Relaxed structures: In0.375Al0.625P0.9375Sb0.0625/ZnSe0.6875Te0.3125 on GaAs(110)

Each layer is strained to the substrate's lattice, and an alloy is one quasirandom cell.

A superlattice of the two layers (Al20In12P30Sb2Se22Te10Zn32), relaxed in r2SCAN:
128
Lattice="7.9917 0 0 0 11.302 0 0 0 32.678" pbc="T T T"
In 7.988 5.444 0.949
P 5.972 9.899 0.9
In 3.981 0.091 1.022
P 2.127 4.111 1.041
P 5.839 4.136 1.077
P 2.038 9.803 1.102
Al 3.965 5.538 1.226
In 0.023 11.29 1.173
In 5.806 8.58 3.014
P 3.984 1.524 3.141
P 0 1.644 3.07
Al 2.021 2.886 3.067
Al 5.957 2.89 3.101
P 3.882 6.959 3.124
Sb 0.071 7.094 3.11
Al 2.172 8.581 3.116
P 5.875 10.06 5.046
In 0.044 0.078 5.066
Al 3.969 0.106 5.067
P 2.013 4.218 5.063
P 5.963 4.263 5.088
Al 3.959 5.612 5.093
P 2.138 9.89 5.109
Al 0.017 5.514 5.157
P 3.977 1.536 6.936
P 0.105 7.048 6.937
Al 2.033 2.872 7.02
Al 5.944 2.871 7.033
Al 2.043 8.434 7.03
In 5.963 8.429 6.977
P 0.006 1.637 7.061
P 3.899 6.943 7.063
In 3.963 0.121 9.036
P 2.125 4.115 9.035
P 5.858 4.155 9.042
In 0.016 5.521 8.958
Al 3.963 5.601 9.038
P 2.034 9.77 9.021
P 5.981 9.949 8.982
In 0.051 0.073 9.059
P 3.891 6.93 11.022
In 5.82 8.56 11.044
P 0.008 1.636 11.051
Al 2.026 2.878 11.071
Al 5.962 2.89 11.081
Al 2.172 8.553 11.054
P 3.985 1.521 11.181
Sb 0.076 7.058 11.208
Al 3.958 5.604 13.019
P 2.141 9.899 13.032
P 5.88 10.08 13.046
In 0.052 0.086 13.057
Al 3.968 0.128 13.125
P 2.023 4.197 13.063
P 5.965 4.241 13.08
Al 0.028 5.479 13.251
P 3.889 6.968 14.938
In 5.995 8.34 14.858
Al 2.025 8.41 14.901
Al 2.024 2.817 14.987
Al 5.969 2.797 14.984
P 3.976 1.489 15.063
P 0.021 1.576 15.103
P 0.126 6.989 15.057
Zn 0.112 0.157 16.931
Zn 3.982 5.657 16.854
Se 2.003 9.823 16.937
Zn 3.909 0.14 16.965
Se 2.009 4.185 17.019
Se 5.992 4.211 16.991
Zn 0.025 5.673 16.972
Te 6.011 9.922 17.142
Zn 1.998 8.352 18.94
Se 0.028 1.468 19.02
Se 3.973 6.908 18.969
Se 3.985 1.44 19.088
Zn 5.995 2.831 19.059
Zn 2.015 2.853 19.099
Se 0.021 6.906 19.094
Zn 5.987 8.253 19.115
Zn 0.013 0.11 21.013
Zn 3.987 5.581 21.016
Se 2.003 4.199 21.135
Se 5.995 4.198 21.115
Te 2.006 9.817 21.096
Zn 3.983 0.161 21.18
Zn 0.015 5.605 21.179
Te 5.99 9.838 21.153
Te 0.014 1.435 23.24
Zn 5.911 2.931 23.241
Zn 2.081 2.955 23.247
Te 3.985 6.934 23.243
Se 3.981 1.456 23.263
Se 0.031 6.925 23.265
Zn 6.101 8.389 23.276
Zn 1.914 8.476 23.337
Zn 3.909 0.091 25.322
Zn 0.004 5.584 25.322
Zn 0.088 0.033 25.432
Se 2 4.189 25.366
Se 6.002 4.18 25.359
Zn 4.006 5.541 25.43
Se 2.005 9.851 25.367
Te 5.985 9.852 25.386
Zn 1.994 8.379 27.342
Se 0.018 1.475 27.387
Se 3.977 1.461 27.372
Zn 5.991 2.844 27.423
Zn 2 2.877 27.44
Se 0.014 6.94 27.358
Se 3.964 6.938 27.413
Zn 5.978 8.28 27.432
Zn 0.005 0.092 29.361
Zn 3.976 0.121 29.413
Zn 3.985 5.574 29.425
Zn 7.991 5.631 29.429
Se 1.987 4.216 29.494
Se 5.993 4.209 29.485
Te 1.994 9.796 29.526
Te 5.984 9.821 29.498
Se 3.983 1.488 31.443
Te 7.985 1.531 31.516
Se 0.002 7.002 31.487
Zn 2.111 3.014 31.667
Zn 5.857 3.023 31.696
Te 3.996 6.945 31.679
Zn 6.079 8.515 31.747
Zn 1.917 8.518 31.843
